Relaxed structures from a DFT study of AlH2(EtCp) adsorbed on Al/Ir-terminated IrAl(110)

They can include metastable forms and reference structures, such as a clean host or a free molecule. Learned potentials proposed many of the starting structures, and made any amorphous part.

A slab (Al33C7H11Ir32), relaxed in rev-vdW-DF2 with the first 32 atoms held:
83
Lattice="10.4141 0 0 -3.4714 9.8185 0 0 0 25" pbc="T T F"
Ir 0.868 1.227 6
Al 3.471 1.227 6
Ir 6.075 1.227 6
Al 8.678 1.227 6
Al 0 3.682 6
Ir 2.603 3.682 6
Al 5.207 3.682 6
Ir 7.81 3.682 6
Ir -0.868 6.136 6
Al 1.736 6.136 6
Ir 4.339 6.136 6
Al 6.943 6.136 6
Al -1.736 8.591 6
Ir 0.868 8.591 6
Al 3.471 8.591 6
Ir 6.075 8.591 6
Al 0 0 8.126
Ir 2.603 0 8.126
Al 5.207 0 8.126
Ir 7.81 0 8.126
Ir -0.868 2.455 8.126
Al 1.736 2.455 8.126
Ir 4.339 2.455 8.126
Al 6.943 2.455 8.126
Al -1.736 4.909 8.126
Ir 0.868 4.909 8.126
Al 3.471 4.909 8.126
Ir 6.075 4.909 8.126
Ir -2.603 7.364 8.126
Al 0 7.364 8.126
Ir 2.603 7.364 8.126
Al 5.207 7.364 8.126
Ir 0.887 1.217 10.242
Ir 6.069 1.234 10.196
Ir 2.602 3.679 10.203
Ir 7.846 3.662 10.217
Ir -0.891 6.146 10.207
Ir 4.343 6.136 10.198
Ir 0.828 8.623 10.219
Ir 6.078 8.577 10.207
Al 8.676 1.22 10.283
Al 3.477 1.255 10.278
Al 0.012 3.683 10.29
Al 5.214 3.693 10.265
Al 1.743 6.149 10.258
Al 6.933 6.123 10.27
Al -1.75 8.585 10.297
Al 3.457 8.581 10.251
Ir 4.343 2.503 12.282
Ir 0.901 4.938 12.263
Ir 6.075 4.914 12.281
Ir 2.601 7.381 12.276
Ir 4.285 9.779 12.258
Al 10.334 0.015 12.399
Ir 2.579 0.062 12.43
Ir 9.52 2.48 12.376
Al 0.035 7.333 12.425
Ir -2.605 7.394 12.374
Al 5.199 0.004 12.479
Al 6.917 2.453 12.464
Al -1.736 4.96 12.48
Al 3.484 4.953 12.531
Al 1.732 2.487 12.577
Al 5.199 7.349 12.552
H 3.228 0.022 13.938
Al -1.885 8.592 14.39
C -0.639 2.322 14.628
H 8.963 3.032 14.832
H 8.612 0.43 14.999
C 9.567 0.953 15.053
C 0.715 2.662 15.095
H 1.122 3.673 15.072
H 3.694 3.007 15.27
C 0.318 0.48 15.669
C 1.281 1.571 15.733
H -1.193 8.118 15.745
H 3.194 0.655 16.014
C 3.443 2.779 16.32
H -3.136 9.417 16.316
C 2.611 1.505 16.418
H 2.91 3.647 16.739
H 4.389 2.668 16.867
H 2.438 1.24 17.477

A slab (Al33C7H11Ir32), relaxed in rev-vdW-DF2 with the first 32 atoms held:
83
Lattice="10.4141 0 0 -3.4714 9.8185 0 0 0 25" pbc="T T F"
Ir 0.868 1.227 6
Al 3.471 1.227 6
Ir 6.075 1.227 6
Al 8.678 1.227 6
Al 0 3.682 6
Ir 2.603 3.682 6
Al 5.207 3.682 6
Ir 7.81 3.682 6
Ir -0.868 6.136 6
Al 1.736 6.136 6
Ir 4.339 6.136 6
Al 6.943 6.136 6
Al -1.736 8.591 6
Ir 0.868 8.591 6
Al 3.471 8.591 6
Ir 6.075 8.591 6
Al 0 0 8.126
Ir 2.603 0 8.126
Al 5.207 0 8.126
Ir 7.81 0 8.126
Ir -0.868 2.455 8.126
Al 1.736 2.455 8.126
Ir 4.339 2.455 8.126
Al 6.943 2.455 8.126
Al -1.736 4.909 8.126
Ir 0.868 4.909 8.126
Al 3.471 4.909 8.126
Ir 6.075 4.909 8.126
Ir -2.603 7.364 8.126
Al 0 7.364 8.126
Ir 2.603 7.364 8.126
Al 5.207 7.364 8.126
Ir 6.078 1.213 10.207
Ir 0.828 1.259 10.219
Ir 2.598 3.688 10.196
Ir 7.831 3.671 10.242
Ir -0.869 6.134 10.203
Ir 4.375 6.116 10.218
Ir 0.872 8.59 10.198
Ir 6.052 8.601 10.207
Al 3.457 1.216 10.251
Al 8.665 1.221 10.297
Al 0.006 3.709 10.278
Al 5.205 3.674 10.284
Al 1.743 6.147 10.265
Al 6.955 6.138 10.291
Al -1.728 8.603 10.258
Al 3.462 8.577 10.271
Ir 2.601 0.017 12.276
Ir 4.286 2.414 12.258
Ir 0.872 4.957 12.282
Ir -2.57 7.392 12.263
Ir 2.604 7.368 12.282
Ir 7.81 0.03 12.375
Al 6.863 2.469 12.399
Ir 9.523 2.516 12.429
Ir 6.05 4.934 12.377
Al -3.436 9.788 12.425
Al 1.728 2.459 12.479
Al 3.446 4.907 12.465
Al 0.013 7.407 12.531
Al 5.207 7.414 12.481
Al -1.738 4.942 12.578
Al 1.729 9.804 12.553
H -0.241 2.476 13.936
Al 8.531 1.23 14.391
C 6.312 4.77 14.63
H 5.497 5.479 14.831
H 5.15 2.878 15.002
C 6.105 3.402 15.056
C 7.665 5.112 15.097
H 8.07 6.124 15.073
H 0.217 5.486 15.289
H 9.23 0.753 15.742
C 7.271 2.93 15.672
C 8.233 4.024 15.736
H -0.26 3.123 16.006
H 7.289 2.051 16.322
C -0.033 5.246 16.336
C -0.851 3.961 16.42
H -0.576 6.103 16.762
H 0.914 5.14 16.884
H -1.021 3.683 17.476

A slab (Al33C7H11Ir32), relaxed in rev-vdW-DF2 with the first 32 atoms held:
83
Lattice="10.4141 0 0 -3.4714 9.8185 0 0 0 25" pbc="T T F"
Ir 0.868 1.227 6
Al 3.471 1.227 6
Ir 6.075 1.227 6
Al 8.678 1.227 6
Al 0 3.682 6
Ir 2.603 3.682 6
Al 5.207 3.682 6
Ir 7.81 3.682 6
Ir -0.868 6.136 6
Al 1.736 6.136 6
Ir 4.339 6.136 6
Al 6.943 6.136 6
Al -1.736 8.591 6
Ir 0.868 8.591 6
Al 3.471 8.591 6
Ir 6.075 8.591 6
Al 0 0 8.126
Ir 2.603 0 8.126
Al 5.207 0 8.126
Ir 7.81 0 8.126
Ir -0.868 2.455 8.126
Al 1.736 2.455 8.126
Ir 4.339 2.455 8.126
Al 6.943 2.455 8.126
Al -1.736 4.909 8.126
Ir 0.868 4.909 8.126
Al 3.471 4.909 8.126
Ir 6.075 4.909 8.126
Ir -2.603 7.364 8.126
Al 0 7.364 8.126
Ir 2.603 7.364 8.126
Al 5.207 7.364 8.126
Ir 0.899 1.208 10.222
Ir 6.062 1.23 10.213
Ir 2.612 3.681 10.2
Ir 7.812 3.679 10.201
Ir -0.876 6.141 10.196
Ir 4.338 6.137 10.196
Ir 0.836 8.623 10.235
Ir 6.079 8.585 10.192
Al 3.481 1.239 10.303
Al 8.681 1.225 10.255
Al 0.004 3.68 10.277
Al 5.217 3.695 10.251
Al 1.729 6.139 10.253
Al 6.935 6.128 10.267
Al -1.748 8.577 10.278
Al 3.463 8.591 10.275
Ir 7.835 0.006 12.26
Ir 4.33 2.477 12.326
Ir 9.519 2.451 12.28
Ir 0.863 4.939 12.273
Ir 6.058 4.897 12.278
Ir 2.583 7.334 12.264
Ir 7.78 7.333 12.275
Ir 2.534 0.017 12.424
Al 6.912 2.435 12.524
Al 1.699 2.519 12.5
Al 8.67 4.901 12.495
Al -0.01 7.375 12.478
Al 5.178 7.354 12.504
Al 6.919 9.808 12.494
Al 3.457 4.9 12.551
Al 1.846 9.766 12.674
H -0.931 9.436 14.022
Al 3.745 1.203 14.361
H 5.094 0.111 14.463
H -0.679 2.356 14.58
H 0.059 4.602 15.386
C -0.447 2.503 15.681
H 2.263 3.697 15.696
H 8.767 4.314 15.787
C 2.125 2.638 15.907
C 0.911 1.954 15.967
C -0.618 3.983 15.999
C 3.203 1.714 16.246
H 9.205 1.895 16.195
C 1.189 0.603 16.356
H -3.034 9.638 16.455
C 2.55 0.448 16.562
H 4.125 2.043 16.736
H -0.41 9.365 16.896
H -0.401 4.188 17.059

A slab (Al33C7H11Ir32), relaxed in rev-vdW-DF2 with the first 32 atoms held:
83
Lattice="10.4141 0 0 -3.4714 9.8185 0 0 0 25" pbc="T T F"
Ir 0.868 1.227 6
Al 3.471 1.227 6
Ir 6.075 1.227 6
Al 8.678 1.227 6
Al 0 3.682 6
Ir 2.603 3.682 6
Al 5.207 3.682 6
Ir 7.81 3.682 6
Ir -0.868 6.136 6
Al 1.736 6.136 6
Ir 4.339 6.136 6
Al 6.943 6.136 6
Al -1.736 8.591 6
Ir 0.868 8.591 6
Al 3.471 8.591 6
Ir 6.075 8.591 6
Al 0 0 8.126
Ir 2.603 0 8.126
Al 5.207 0 8.126
Ir 7.81 0 8.126
Ir -0.868 2.455 8.126
Al 1.736 2.455 8.126
Ir 4.339 2.455 8.126
Al 6.943 2.455 8.126
Al -1.736 4.909 8.126
Ir 0.868 4.909 8.126
Al 3.471 4.909 8.126
Ir 6.075 4.909 8.126
Ir -2.603 7.364 8.126
Al 0 7.364 8.126
Ir 2.603 7.364 8.126
Al 5.207 7.364 8.126
Ir 0.899 1.208 10.222
Ir 6.062 1.231 10.213
Ir 2.612 3.681 10.201
Ir 7.811 3.679 10.201
Ir -0.876 6.141 10.196
Ir 4.338 6.137 10.196
Ir 0.836 8.623 10.234
Ir 6.079 8.585 10.192
Al 3.481 1.239 10.303
Al 8.681 1.226 10.256
Al 0.004 3.68 10.276
Al 5.217 3.695 10.252
Al 1.729 6.14 10.253
Al 6.935 6.129 10.267
Al -1.748 8.577 10.278
Al 3.463 8.591 10.275
Ir 7.835 0.007 12.26
Ir 4.33 2.477 12.328
Ir 9.519 2.451 12.279
Ir 0.863 4.939 12.272
Ir 6.058 4.897 12.278
Ir 2.583 7.334 12.264
Ir 7.78 7.334 12.275
Ir 2.534 0.016 12.423
Al 6.912 2.435 12.525
Al 1.698 2.519 12.501
Al 8.67 4.902 12.493
Al -0.009 7.375 12.477
Al 5.178 7.354 12.504
Al 6.919 9.809 12.496
Al 3.457 4.9 12.55
Al 1.846 9.765 12.674
H -0.935 9.437 14.021
Al 3.744 1.2 14.361
H 5.093 0.107 14.463
H -0.686 2.396 14.594
H 0.116 4.64 15.345
C -0.437 2.561 15.688
H 2.297 3.699 15.715
H 8.823 4.403 15.774
C 2.137 2.641 15.917
C 0.91 1.982 15.969
C -0.567 4.051 15.979
C 3.196 1.691 16.249
H 9.206 1.982 16.225
C 1.159 0.621 16.348
H -3.081 9.672 16.441
C 2.515 0.437 16.555
H 4.12 1.998 16.752
H -0.465 9.341 16.882
H -0.331 4.271 17.031

A slab (Al33C7H11Ir32), relaxed in rev-vdW-DF2 with the first 32 atoms held:
83
Lattice="10.4141 0 0 -3.4714 9.8185 0 0 0 25" pbc="T T F"
Ir 0.868 1.227 6
Al 3.471 1.227 6
Ir 6.075 1.227 6
Al 8.678 1.227 6
Al 0 3.682 6
Ir 2.603 3.682 6
Al 5.207 3.682 6
Ir 7.81 3.682 6
Ir -0.868 6.136 6
Al 1.736 6.136 6
Ir 4.339 6.136 6
Al 6.943 6.136 6
Al -1.736 8.591 6
Ir 0.868 8.591 6
Al 3.471 8.591 6
Ir 6.075 8.591 6
Al 0 0 8.126
Ir 2.603 0 8.126
Al 5.207 0 8.126
Ir 7.81 0 8.126
Ir -0.868 2.455 8.126
Al 1.736 2.455 8.126
Ir 4.339 2.455 8.126
Al 6.943 2.455 8.126
Al -1.736 4.909 8.126
Ir 0.868 4.909 8.126
Al 3.471 4.909 8.126
Ir 6.075 4.909 8.126
Ir -2.603 7.364 8.126
Al 0 7.364 8.126
Ir 2.603 7.364 8.126
Al 5.207 7.364 8.126
Ir 0.882 1.224 10.22
Ir 6.038 1.251 10.219
Ir 2.626 3.655 10.238
Ir 7.804 3.688 10.192
Ir -0.868 6.136 10.195
Ir 4.346 6.135 10.197
Ir 0.859 8.592 10.199
Ir 6.077 8.591 10.199
Al 3.463 1.223 10.305
Al 8.672 1.223 10.252
Al 0.002 3.68 10.276
Al 5.216 3.697 10.278
Al 1.742 6.138 10.256
Al 6.95 6.145 10.267
Al -1.744 8.58 10.257
Al 3.471 8.595 10.275
Ir 7.832 0.004 12.273
Ir 9.508 2.435 12.256
Ir 0.884 4.939 12.261
Ir 6.106 4.942 12.274
Ir 2.612 7.345 12.277
Ir -2.586 7.373 12.279
Ir -0.847 9.806 12.332
Ir 4.419 2.442 12.419
Al 0.018 0.002 12.533
Al 6.965 2.455 12.507
Al -1.711 4.912 12.5
Al 3.483 4.917 12.458
Al 0.014 7.369 12.536
Al 5.217 7.383 12.52
Al 1.783 9.767 12.467
Al 1.626 2.485 12.632
H 4.157 3.082 13.905
Al 3.217 1.249 14.413
H 1.825 2.395 14.351
H 6.304 2.55 15.179
H 7.472 0.316 15.296
H 1.902 8.96 15.495
C 1.174 9.693 15.84
H -0.725 8.497 15.871
C -0.213 9.44 16.047
C 4.914 1.236 16.142
H 8.382 1.568 16.149
C 6.242 1.933 16.099
C 7.444 0.993 16.165
C 2.649 0.83 16.474
C 3.67 1.84 16.503
H 1.599 0.975 16.716
H 3.53 2.877 16.802
H 6.282 2.659 16.929
H 7.422 0.382 17.079

A slab (Al33C7H11Ir32), relaxed in rev-vdW-DF2 with the first 32 atoms held:
83
Lattice="10.4141 0 0 -3.4714 9.8185 0 0 0 25" pbc="T T F"
Ir 0.868 1.227 6
Al 3.471 1.227 6
Ir 6.075 1.227 6
Al 8.678 1.227 6
Al 0 3.682 6
Ir 2.603 3.682 6
Al 5.207 3.682 6
Ir 7.81 3.682 6
Ir -0.868 6.136 6
Al 1.736 6.136 6
Ir 4.339 6.136 6
Al 6.943 6.136 6
Al -1.736 8.591 6
Ir 0.868 8.591 6
Al 3.471 8.591 6
Ir 6.075 8.591 6
Al 0 0 8.126
Ir 2.603 0 8.126
Al 5.207 0 8.126
Ir 7.81 0 8.126
Ir -0.868 2.455 8.126
Al 1.736 2.455 8.126
Ir 4.339 2.455 8.126
Al 6.943 2.455 8.126
Al -1.736 4.909 8.126
Ir 0.868 4.909 8.126
Al 3.471 4.909 8.126
Ir 6.075 4.909 8.126
Ir -2.603 7.364 8.126
Al 0 7.364 8.126
Ir 2.603 7.364 8.126
Al 5.207 7.364 8.126
Ir 6.084 1.219 10.194
Ir 0.828 1.252 10.233
Ir 2.565 3.712 10.234
Ir 7.843 3.654 10.22
Ir -0.829 6.115 10.221
Ir 4.34 6.133 10.201
Ir 0.879 8.584 10.195
Ir 6.079 8.591 10.2
Al 3.478 1.222 10.272
Al 8.669 1.201 10.284
Al -0.002 3.684 10.304
Al 5.206 3.681 10.261
Al 6.942 6.137 10.275
Al 1.756 6.151 10.29
Al -1.734 8.592 10.26
Al 3.478 8.585 10.262
Ir 4.379 2.452 12.276
Ir 6.078 4.881 12.274
Ir -2.576 7.373 12.274
Ir 2.649 7.388 12.29
Ir -0.851 9.78 12.275
Ir 4.332 9.768 12.289
Ir -0.842 2.414 12.446
Al 1.846 2.376 12.384
Al 8.624 4.953 12.39
Al 6.927 2.424 12.457
Ir 0.916 4.895 12.467
Al 3.515 4.911 12.527
Al 5.249 7.335 12.548
Al 0.024 7.385 12.47
Al -3.458 9.778 12.519
Al 5.207 0 12.551
H 8.703 2.612 13.819
H 0.514 5.628 13.873
Al 0.272 3.458 14.416
H 8.873 0.775 15.398
H 7.195 2.679 15.636
H 1.328 1.121 15.921
H 2.72 3.43 16.021
C 0.907 2.108 16.108
C 1.647 3.33 16.166
C 8.826 1.387 16.319
C -0.476 2.396 16.299
H 6.669 1.19 16.439
C -0.591 3.819 16.417
C 0.724 4.388 16.368
H 0.962 5.447 16.414
C 7.428 1.984 16.459
H -1.516 4.375 16.554
H 9.016 0.685 17.151
H 7.318 2.538 17.404

A slab (Al33C7H11Ir32), relaxed in rev-vdW-DF2 with the first 32 atoms held:
83
Lattice="10.4141 0 0 -3.4714 9.8185 0 0 0 25" pbc="T T F"
Ir 0.868 1.227 6
Al 3.471 1.227 6
Ir 6.075 1.227 6
Al 8.678 1.227 6
Al 0 3.682 6
Ir 2.603 3.682 6
Al 5.207 3.682 6
Ir 7.81 3.682 6
Ir -0.868 6.136 6
Al 1.736 6.136 6
Ir 4.339 6.136 6
Al 6.943 6.136 6
Al -1.736 8.591 6
Ir 0.868 8.591 6
Al 3.471 8.591 6
Ir 6.075 8.591 6
Al 0 0 8.126
Ir 2.603 0 8.126
Al 5.207 0 8.126
Ir 7.81 0 8.126
Ir -0.868 2.455 8.126
Al 1.736 2.455 8.126
Ir 4.339 2.455 8.126
Al 6.943 2.455 8.126
Al -1.736 4.909 8.126
Ir 0.868 4.909 8.126
Al 3.471 4.909 8.126
Ir 6.075 4.909 8.126
Ir -2.603 7.364 8.126
Al 0 7.364 8.126
Ir 2.603 7.364 8.126
Al 5.207 7.364 8.126
Ir 0.877 1.22 10.196
Ir 6.033 1.253 10.233
Ir 2.637 3.652 10.221
Ir 7.773 3.711 10.234
Ir -0.866 6.133 10.2
Ir 4.378 6.115 10.222
Ir 0.872 8.591 10.201
Ir 6.085 8.585 10.195
Al 3.463 1.203 10.287
Al 8.685 1.223 10.271
Al 0 3.681 10.261
Al 5.205 3.684 10.305
Al 1.735 6.137 10.274
Al 6.963 6.152 10.287
Al -1.728 8.586 10.261
Al 3.472 8.591 10.26
Ir -0.829 2.452 12.277
Ir 0.872 4.882 12.274
Ir -2.558 7.388 12.288
Ir 2.631 7.369 12.274
Ir -0.875 9.767 12.288
Ir 4.354 9.781 12.274
Al 7.047 2.378 12.379
Al 3.417 4.946 12.394
Al 0.001 0.001 12.543
Al 1.721 2.427 12.468
Ir 4.364 2.41 12.462
Al -1.689 4.915 12.518
Ir 6.127 4.898 12.46
Al 5.229 7.386 12.466
Al 1.747 9.773 12.521
Al 0.042 7.335 12.552
H 5.707 5.671 13.839
H 3.525 2.529 13.86
Al 5.498 3.481 14.422
H 8.714 2.65 15.184
H 7.745 0.337 15.302
H 9.3 0.43 16.14
C 8.216 2.307 16.113
C 8.259 0.784 16.169
H 5.473 1.104 16.184
C 6.832 2.893 16.193
H 7.237 5.096 16.19
C 5.591 2.183 16.254
C 6.517 4.283 16.264
H 3.468 2.892 16.419
C 4.529 3.125 16.373
C 5.104 4.432 16.371
H 4.558 5.372 16.426
H 8.811 2.734 16.939
H 7.792 0.399 17.089
